Relaxed structures from a DFT study of gaseous InO(OH); name: hydroxooxoindium

They can include metastable forms and fragments. An ion may have rearranged or come apart. Learned potentials proposed many of the starting structures.

The neutral form of InO(OH) (1 H, 1 In and 2 O atoms, singlet), relaxed in ωB97X-D3(BJ):
4
pbc="F F F"
In -0.29 -0.533 -0.213
O -1.318 -1.763 -1.076
O 0.852 0.685 0.767
H 0.756 1.61 0.521

The cation of InO(OH) (1 H, 1 In and 2 O atoms, charge +1, doublet), relaxed in ωB97X-D3(BJ):
4
pbc="F F F"
In -0.292 -0.476 -0.209
O -1.36 -1.807 -1.106
O 0.808 0.676 0.792
H 0.845 1.606 0.523

The anion of InO(OH) (1 H, 1 In and 2 O atoms, charge -1, doublet), relaxed in ωB97X-D3(BJ):
4
pbc="F F F"
In 0.081 -1.12 -0.201
O -1.432 -1.035 1.052
O 0.927 0.748 -0.67
H 0.425 1.407 -0.18
